Relaxed structures from a DFT study of O2 adsorbed on dried amorphous SiO2, with strained, exposed Si and 1.4 free OH per nm²

They can include metastable forms and reference structures, such as a clean host or a free molecule. Learned potentials proposed many of the starting structures, and made any amorphous part.

A slab (H8O60Si29, net moment 2 μB), relaxed in r2SCAN+rVV10 with the first 34 atoms held:
97
Lattice="12.0481 0 0 -0.1842 12.0409 0 0 0 27" pbc="T T F"
H 6.495 8.504 5
H 1.397 2.37 5.221
H 5.891 4.253 5.189
H 11.44 11.547 5.236
O 0.269 11.591 5.618
O 0.771 2.226 5.933
O 8.161 3.645 6.092
H 10.633 4.226 6.212
Si 6.606 3.958 6.436
Si 6.571 8.685 6.449
Si 0.771 0.764 6.654
O 7.192 10.182 6.744
H 2.94 4.14 6.884
Si 9.444 3.98 7.027
O 5.941 2.668 7.147
O 7.549 7.546 7.092
O 5.076 8.57 7.086
O 2.237 0.405 7.21
O 6.488 5.182 7.481
O 9.145 0.083 7.704
O 11.695 0.874 7.784
O 9.067 5.368 7.81
O 3.884 10.753 7.875
O 9.703 2.679 7.951
Si 7.654 6.183 7.968
Si 7.948 10.878 8
Si 3.326 0.06 8.346
Si 10.2 1.178 8.301
Si 4.285 9.267 8.312
O 8.806 9.659 8.647
O 2.967 8.441 8.835
O 6.863 11.426 9.101
O 5.329 9.28 9.562
O 2.308 11.819 9.685
Si 2.975 4.296 8.355
O 3.07 5.888 8.528
Si 5.341 2.506 8.635
O 4.487 1.14 8.653
O 4.331 3.695 8.997
O 1.743 3.647 9.209
O 7.39 6.405 9.552
Si 2.86 7.043 9.608
O 6.586 2.656 9.657
O 10.471 1.077 9.869
O 1.405 6.8 10.281
Si 9.109 9.53 10.278
O 9.175 3.249 10.528
O 4.093 7.131 10.671
O 10.523 10.17 10.731
Si 7.072 11.628 10.68
O 8.122 0.939 10.837
Si 7.742 2.518 10.754
Si 1.371 3.327 10.768
O 9.013 7.998 10.785
Si 10.457 2.3 10.918
O 11.813 3.158 10.886
Si 7.739 7.007 11.011
Si 5.051 8.424 10.957
O 7.951 10.338 11.085
Si 2.032 0.298 11.162
O 2.098 1.938 11.228
O 6.455 7.868 11.529
O 0.315 11.918 11.497
O 5.797 11.938 11.644
O 1.775 4.632 11.684
O 4.786 4.45 11.848
Si 1.203 6.172 11.768
O 4.324 9.396 12.016
Si 11.341 10.764 12.011
O 8.069 5.893 12.14
O 7.258 2.959 12.203
O 10.201 1.602 12.335
O 2.828 11.642 12.254
O 11.738 6.125 12.353
O 0.229 9.561 12.559
O 1.944 7.311 12.69
O 4.904 4.921 12.952
Si 3.613 10.443 13.025
O 10.264 11.335 13.146
Si 9.338 0.525 13.236
Si 6.264 0.09 13.278
O 7.699 11.722 13.311
Si 1.203 8.583 13.421
Si 7.553 2.646 13.769
Si 8.253 5.692 13.762
O 2.474 9.565 13.868
O 4.86 11.179 13.864
O 6.265 1.583 13.995
Si 11.402 6.36 13.952
O 9.792 6.155 14.106
O 8.833 1.737 14.268
O 7.866 4.17 14.287
H 7.183 7.56 14.372
O 0.088 7.792 14.366
O 7.221 6.625 14.584
O 0.102 5.264 14.883
H 11.718 4.417 15.011

A slab (H8O60Si29, net moment 2 μB), relaxed in r2SCAN+rVV10 with the first 34 atoms held:
97
Lattice="12.0481 0 0 -0.1842 12.0409 0 0 0 27" pbc="T T F"
H 6.495 8.504 5
H 1.397 2.37 5.221
H 5.891 4.253 5.189
H 11.44 11.547 5.236
O 0.269 11.591 5.618
O 0.771 2.226 5.933
O 8.161 3.645 6.092
H 10.633 4.226 6.212
Si 6.606 3.958 6.436
Si 6.571 8.685 6.449
Si 0.771 0.764 6.654
O 7.192 10.182 6.744
H 2.94 4.14 6.884
Si 9.444 3.98 7.027
O 5.941 2.668 7.147
O 7.549 7.546 7.092
O 5.076 8.57 7.086
O 2.237 0.405 7.21
O 6.488 5.182 7.481
O 9.145 0.083 7.704
O 11.695 0.874 7.784
O 9.067 5.368 7.81
O 3.884 10.753 7.875
O 9.703 2.679 7.951
Si 7.654 6.183 7.968
Si 7.948 10.878 8
Si 3.326 0.06 8.346
Si 10.2 1.178 8.301
Si 4.285 9.267 8.312
O 8.806 9.659 8.647
O 2.967 8.441 8.835
O 6.863 11.426 9.101
O 5.329 9.28 9.562
O 2.308 11.819 9.685
Si 2.981 4.295 8.356
O 3.071 5.887 8.525
Si 5.342 2.505 8.634
O 4.484 1.142 8.651
O 4.338 3.698 9.005
O 1.749 3.642 9.21
O 6.597 2.638 9.645
O 7.391 6.405 9.551
Si 2.863 7.042 9.608
O 10.462 1.075 9.869
O 1.41 6.795 10.284
Si 9.112 9.527 10.276
O 9.172 3.243 10.544
O 4.099 7.124 10.668
O 10.528 10.164 10.722
Si 7.07 11.622 10.682
Si 7.736 2.517 10.759
Si 1.374 3.324 10.769
O 9.015 7.996 10.784
O 8.116 0.937 10.87
Si 10.46 2.296 10.922
O 11.815 3.157 10.88
Si 7.739 7.009 11.011
Si 5.051 8.422 10.957
O 7.957 10.339 11.085
Si 2.03 0.293 11.161
O 2.097 1.933 11.229
O 6.457 7.875 11.526
O 0.311 11.916 11.489
O 5.792 11.922 11.644
O 1.786 4.626 11.684
Si 1.21 6.166 11.772
O 4.315 9.39 12.013
Si 11.338 10.761 12.005
O 8.068 5.896 12.141
O 7.216 2.979 12.191
O 10.22 1.592 12.336
O 2.824 11.638 12.255
O 11.744 6.111 12.357
O 0.228 9.561 12.558
O 1.943 7.31 12.693
Si 3.607 10.437 13.026
O 10.251 11.325 13.134
Si 9.327 0.519 13.221
Si 6.259 0.08 13.278
O 7.691 11.709 13.321
Si 1.199 8.582 13.421
Si 7.532 2.65 13.752
Si 8.252 5.691 13.761
O 2.469 9.563 13.871
O 4.854 11.171 13.865
O 6.254 1.577 13.983
Si 11.403 6.357 13.954
O 0.756 2.352 14.078
O 9.792 6.15 14.104
O 8.818 1.745 14.237
O 0.796 1.176 14.342
O 7.849 4.17 14.278
H 7.245 7.57 14.444
O 0.081 7.794 14.364
O 7.224 6.622 14.59
O 0.103 5.275 14.899
H 11.75 4.408 14.991

A slab (H8O60Si29, net moment 2 μB), relaxed in r2SCAN+rVV10 with the first 34 atoms held:
97
Lattice="12.0481 0 0 -0.1842 12.0409 0 0 0 27" pbc="T T F"
H 6.495 8.504 5
H 1.397 2.37 5.221
H 5.891 4.253 5.189
H 11.44 11.547 5.236
O 0.269 11.591 5.618
O 0.771 2.226 5.933
O 8.161 3.645 6.092
H 10.633 4.226 6.212
Si 6.606 3.958 6.436
Si 6.571 8.685 6.449
Si 0.771 0.764 6.654
O 7.192 10.182 6.744
H 2.94 4.14 6.884
Si 9.444 3.98 7.027
O 5.941 2.668 7.147
O 7.549 7.546 7.092
O 5.076 8.57 7.086
O 2.237 0.405 7.21
O 6.488 5.182 7.481
O 9.145 0.083 7.704
O 11.695 0.874 7.784
O 9.067 5.368 7.81
O 3.884 10.753 7.875
O 9.703 2.679 7.951
Si 7.654 6.183 7.968
Si 7.948 10.878 8
Si 3.326 0.06 8.346
Si 10.2 1.178 8.301
Si 4.285 9.267 8.312
O 8.806 9.659 8.647
O 2.967 8.441 8.835
O 6.863 11.426 9.101
O 5.329 9.28 9.562
O 2.308 11.819 9.685
Si 2.976 4.295 8.355
O 3.069 5.887 8.523
Si 5.34 2.506 8.634
O 4.486 1.141 8.652
O 4.331 3.696 9.005
O 1.741 3.643 9.206
O 6.593 2.65 9.646
O 7.391 6.406 9.551
Si 2.863 7.041 9.606
O 10.467 1.077 9.869
O 1.408 6.796 10.28
Si 9.111 9.529 10.277
O 9.172 3.247 10.54
O 4.099 7.123 10.666
O 10.526 10.168 10.731
Si 7.071 11.625 10.681
Si 7.736 2.521 10.756
Si 1.374 3.323 10.766
O 9.015 7.998 10.784
O 8.114 0.941 10.854
Si 10.458 2.298 10.921
O 11.815 3.155 10.892
Si 7.739 7.009 11.01
Si 5.051 8.421 10.956
O 7.956 10.341 11.085
Si 2.032 0.294 11.162
O 2.1 1.933 11.221
O 6.458 7.874 11.526
O 0.315 11.913 11.498
O 5.794 11.925 11.645
O 1.789 4.626 11.68
Si 1.211 6.165 11.767
O 4.316 9.389 12.013
Si 11.339 10.761 12.014
O 8.069 5.895 12.139
O 7.222 2.975 12.192
O 10.207 1.593 12.333
O 2.826 11.638 12.256
O 11.745 6.109 12.353
O 0.222 9.556 12.566
O 1.945 7.308 12.687
Si 3.609 10.435 13.025
O 10.261 11.333 13.149
Si 9.331 0.522 13.231
Si 6.26 0.081 13.278
O 7.696 11.713 13.319
Si 1.201 8.576 13.421
Si 7.535 2.65 13.754
Si 8.252 5.691 13.759
O 2.47 9.559 13.869
O 4.857 11.17 13.865
O 6.256 1.577 13.986
Si 11.404 6.345 13.95
O 0.949 1.829 14.095
O 9.793 6.149 14.102
O 8.819 1.746 14.247
O 7.85 4.17 14.278
H 7.24 7.57 14.437
O 0.091 7.776 14.367
O 7.223 6.623 14.587
O -0.014 2.012 14.797
O 0.092 5.242 14.882
H 11.698 4.399 15.011

A slab (H8O60Si29, net moment 2 μB), relaxed in r2SCAN+rVV10 with the first 34 atoms held:
97
Lattice="12.0481 0 0 -0.1842 12.0409 0 0 0 27" pbc="T T F"
H 6.495 8.504 5
H 1.397 2.37 5.221
H 5.891 4.253 5.189
H 11.44 11.547 5.236
O 0.269 11.591 5.618
O 0.771 2.226 5.933
O 8.161 3.645 6.092
H 10.633 4.226 6.212
Si 6.606 3.958 6.436
Si 6.571 8.685 6.449
Si 0.771 0.764 6.654
O 7.192 10.182 6.744
H 2.94 4.14 6.884
Si 9.444 3.98 7.027
O 5.941 2.668 7.147
O 7.549 7.546 7.092
O 5.076 8.57 7.086
O 2.237 0.405 7.21
O 6.488 5.182 7.481
O 9.145 0.083 7.704
O 11.695 0.874 7.784
O 9.067 5.368 7.81
O 3.884 10.753 7.875
O 9.703 2.679 7.951
Si 7.654 6.183 7.968
Si 7.948 10.878 8
Si 3.326 0.06 8.346
Si 10.2 1.178 8.301
Si 4.285 9.267 8.312
O 8.806 9.659 8.647
O 2.967 8.441 8.835
O 6.863 11.426 9.101
O 5.329 9.28 9.562
O 2.308 11.819 9.685
Si 2.981 4.295 8.356
O 3.07 5.887 8.524
Si 5.342 2.505 8.634
O 4.484 1.142 8.652
O 4.338 3.698 9.005
O 1.749 3.642 9.209
O 6.597 2.638 9.644
O 7.391 6.405 9.551
Si 2.863 7.041 9.608
O 10.462 1.075 9.869
O 1.409 6.795 10.283
Si 9.112 9.527 10.275
O 9.172 3.243 10.544
O 4.099 7.124 10.668
O 10.529 10.164 10.721
Si 7.07 11.622 10.682
Si 7.735 2.518 10.759
Si 1.374 3.323 10.768
O 9.015 7.996 10.784
O 8.116 0.937 10.869
Si 10.46 2.296 10.922
O 11.814 3.156 10.879
Si 7.739 7.009 11.011
Si 5.051 8.422 10.957
O 7.957 10.339 11.085
Si 2.03 0.293 11.161
O 2.098 1.933 11.229
O 6.457 7.875 11.525
O 0.311 11.916 11.49
O 5.791 11.922 11.643
O 1.786 4.626 11.684
Si 1.209 6.166 11.771
O 4.314 9.39 12.013
Si 11.338 10.76 12.004
O 8.069 5.896 12.141
O 7.215 2.979 12.19
O 10.22 1.591 12.336
O 2.823 11.638 12.255
O 11.744 6.11 12.356
O 0.228 9.561 12.556
O 1.942 7.31 12.692
Si 3.607 10.436 13.025
O 10.25 11.324 13.132
Si 9.326 0.518 13.219
Si 6.258 0.079 13.278
O 7.691 11.708 13.321
Si 1.199 8.582 13.42
Si 7.531 2.65 13.751
Si 8.254 5.691 13.762
O 2.469 9.562 13.871
O 4.853 11.171 13.865
O 6.254 1.577 13.982
Si 11.404 6.356 13.953
O 0.732 2.353 14.063
O 9.794 6.148 14.104
O 8.817 1.744 14.235
O 7.848 4.17 14.278
O 0.747 1.184 14.355
O 0.08 7.794 14.363
H 7.258 7.572 14.456
O 7.226 6.623 14.591
O 0.108 5.276 14.898
H 11.771 4.402 14.977

A slab (H8O60Si29), relaxed in r2SCAN+rVV10 with the first 34 atoms held:
97
Lattice="12.0481 0 0 -0.1842 12.0409 0 0 0 27" pbc="T T F"
H 6.495 8.504 5
H 1.397 2.37 5.221
H 5.891 4.253 5.189
H 11.44 11.547 5.236
O 0.269 11.591 5.618
O 0.771 2.226 5.933
O 8.161 3.645 6.092
H 10.633 4.226 6.212
Si 6.606 3.958 6.436
Si 6.571 8.685 6.449
Si 0.771 0.764 6.654
O 7.192 10.182 6.744
H 2.94 4.14 6.884
Si 9.444 3.98 7.027
O 5.941 2.668 7.147
O 7.549 7.546 7.092
O 5.076 8.57 7.086
O 2.237 0.405 7.21
O 6.488 5.182 7.481
O 9.145 0.083 7.704
O 11.695 0.874 7.784
O 9.067 5.368 7.81
O 3.884 10.753 7.875
O 9.703 2.679 7.951
Si 7.654 6.183 7.968
Si 7.948 10.878 8
Si 3.326 0.06 8.346
Si 10.2 1.178 8.301
Si 4.285 9.267 8.312
O 8.806 9.659 8.647
O 2.967 8.441 8.835
O 6.863 11.426 9.101
O 5.329 9.28 9.562
O 2.308 11.819 9.685
Si 2.914 4.279 8.371
Si 5.331 2.528 8.637
O 3.003 5.871 8.564
O 4.497 1.14 8.661
O 4.277 3.681 9.002
O 1.677 3.616 9.233
O 7.396 6.443 9.54
O 6.583 2.785 9.64
Si 2.863 7.05 9.634
O 10.446 1.046 9.885
Si 9.209 9.55 10.231
O 1.436 6.827 10.369
O 10.718 10.053 10.505
O 9.216 3.241 10.654
O 4.124 7.132 10.668
Si 7.143 11.666 10.664
O 8.067 1.035 10.76
Si 7.72 2.602 10.759
Si 1.343 3.271 10.805
O 9.047 8.043 10.774
Si 10.414 2.18 11.037
O 11.809 2.995 11.049
Si 7.755 7.08 10.977
Si 5.062 8.44 10.956
O 8.168 10.483 11.074
Si 2.09 0.289 11.173
O 2.15 1.921 11.243
O 6.495 7.958 11.5
O 0.377 11.873 11.478
O 1.761 4.584 11.697
O 5.888 11.888 11.675
Si 1.238 6.133 11.828
Si 11.523 10.572 11.815
O 4.338 9.402 12.02
O 8.077 5.972 12.097
O 7.177 3.058 12.187
O 0.478 9.4 12.289
O 2.892 11.655 12.271
O 10.062 1.436 12.448
O 11.763 6.12 12.392
O 2.036 7.183 12.807
O 10.398 10.965 12.945
Si 3.671 10.454 13.047
Si 6.34 0.111 13.293
Si 9.58 0.143 13.327
Si 1.308 8.534 13.391
O 7.787 11.809 13.367
Si 8.182 5.909 13.725
Si 7.353 2.898 13.783
O 2.528 9.559 13.877
O 4.929 11.196 13.877
O 6.284 1.623 13.978
Si 11.377 6.435 13.963
O 9.754 6.25 14.092
O 7.501 4.484 14.195
O 0.082 7.883 14.31
O 7.264 7.012 14.468
H 7.644 7.876 14.633
O 8.699 2.507 14.711
O 9.906 0.533 14.915
O 0.025 5.383 14.978
H 11.605 4.567 15.171
O 8.752 1.234 15.399

A slab (H8O60Si29, net moment 2 μB), relaxed in r2SCAN+rVV10 with the first 34 atoms held:
97
Lattice="12.0481 0 0 -0.1842 12.0409 0 0 0 27" pbc="T T F"
H 6.495 8.504 5
H 1.397 2.37 5.221
H 5.891 4.253 5.189
H 11.44 11.547 5.236
O 0.269 11.591 5.618
O 0.771 2.226 5.933
O 8.161 3.645 6.092
H 10.633 4.226 6.212
Si 6.606 3.958 6.436
Si 6.571 8.685 6.449
Si 0.771 0.764 6.654
O 7.192 10.182 6.744
H 2.94 4.14 6.884
Si 9.444 3.98 7.027
O 5.941 2.668 7.147
O 7.549 7.546 7.092
O 5.076 8.57 7.086
O 2.237 0.405 7.21
O 6.488 5.182 7.481
O 9.145 0.083 7.704
O 11.695 0.874 7.784
O 9.067 5.368 7.81
O 3.884 10.753 7.875
O 9.703 2.679 7.951
Si 7.654 6.183 7.968
Si 7.948 10.878 8
Si 3.326 0.06 8.346
Si 10.2 1.178 8.301
Si 4.285 9.267 8.312
O 8.806 9.659 8.647
O 2.967 8.441 8.835
O 6.863 11.426 9.101
O 5.329 9.28 9.562
O 2.308 11.819 9.685
Si 2.98 4.293 8.356
O 3.066 5.886 8.523
Si 5.342 2.505 8.635
O 4.484 1.143 8.652
O 4.338 3.699 9.006
O 1.75 3.637 9.208
O 6.596 2.639 9.647
O 7.389 6.404 9.55
Si 2.862 7.041 9.605
O 10.463 1.074 9.869
O 1.408 6.795 10.283
Si 9.112 9.525 10.276
O 9.172 3.241 10.546
O 4.099 7.124 10.661
O 10.528 10.163 10.725
Si 7.07 11.62 10.682
Si 7.736 2.514 10.761
Si 1.374 3.319 10.767
O 9.015 7.994 10.782
O 8.117 0.934 10.866
Si 10.46 2.294 10.923
O 11.814 3.154 10.88
Si 7.74 7.005 11.01
Si 5.052 8.419 10.955
O 7.956 10.335 11.084
Si 2.032 0.291 11.164
O 2.097 1.93 11.233
O 6.457 7.869 11.528
O 0.315 11.91 11.497
O 5.793 11.919 11.645
O 1.786 4.623 11.681
Si 1.209 6.163 11.769
O 4.316 9.384 12.014
Si 11.339 10.755 12.009
O 8.074 5.89 12.136
O 7.216 2.97 12.193
O 10.22 1.589 12.337
O 2.827 11.633 12.255
O 11.743 6.109 12.353
O 0.225 9.551 12.56
O 4.843 5.067 12.659
O 1.945 7.302 12.692
Si 3.609 10.431 13.026
O 10.255 11.322 13.139
Si 9.33 0.515 13.223
Si 6.261 0.072 13.28
O 7.695 11.703 13.32
Si 1.2 8.573 13.421
O 4.633 4.237 13.508
Si 7.531 2.644 13.755
Si 8.251 5.685 13.757
O 2.47 9.555 13.87
O 4.857 11.162 13.866
O 6.257 1.567 13.988
Si 11.401 6.347 13.951
O 9.791 6.144 14.104
O 8.818 1.739 14.24
O 7.853 4.164 14.278
H 7.186 7.553 14.378
O 0.085 7.78 14.365
O 7.214 6.616 14.576
O 0.099 5.253 14.886
H 11.72 4.403 15.008
